Relaxed structures: Cs4BeAs2

In Cs4BeAs2, every Cs atom was replaced by Na, K or Rb. Each began in the structure of Cs4BeAs2, and the atoms and the lattice relaxed within its symmetry.

Na4BeAs2 (R-3m), relaxed in r2SCAN:
{"group": "R-3m", "cell": {"a": 5.031, "c": 23.978}, "sites": [["As", "6c", 0, 0, 0.0859], ["Be", "3a", 0, 0, 0], ["Na", "6c", 0, 0, 0.2091], ["Na", "6c", 0, 0, 0.387]]}

Na4BeAs2 (R-3m), relaxed in PBEsol:
{"group": "R-3m", "cell": {"a": 5.015, "c": 23.916}, "sites": [["As", "6c", 0, 0, 0.0863], ["Be", "3a", 0, 0, 0], ["Na", "6c", 0, 0, 0.2095], ["Na", "6c", 0, 0, 0.3858]]}

Rb4BeAs2 (R-3m), relaxed in PBEsol:
{"group": "R-3m", "cell": {"a": 5.852, "c": 26.407}, "sites": [["As", "6c", 0, 0, 0.0787], ["Be", "3a", 0, 0, 0], ["Rb", "6c", 0, 0, 0.2087], ["Rb", "6c", 0, 0, 0.3729]]}

Rb4BeAs2 (R-3m), held on the lattice of Cs4BeAs2, relaxed in r2SCAN:
{"group": "R-3m", "cell": {"a": 6.212, "c": 27.314}, "sites": [["As", "6c", 0, 0, 0.0769], ["Be", "3a", 0, 0, 0], ["Rb", "6c", 0, 0, 0.2082], ["Rb", "6c", 0, 0, 0.3749]]}

Rb4BeAs2 (R-3m), held on the lattice of Cs4BeAs2, relaxed in PBEsol:
{"group": "R-3m", "cell": {"a": 6.084, "c": 26.97}, "sites": [["As", "6c", 0, 0, 0.0778], ["Be", "3a", 0, 0, 0], ["Rb", "6c", 0, 0, 0.2086], ["Rb", "6c", 0, 0, 0.3752]]}
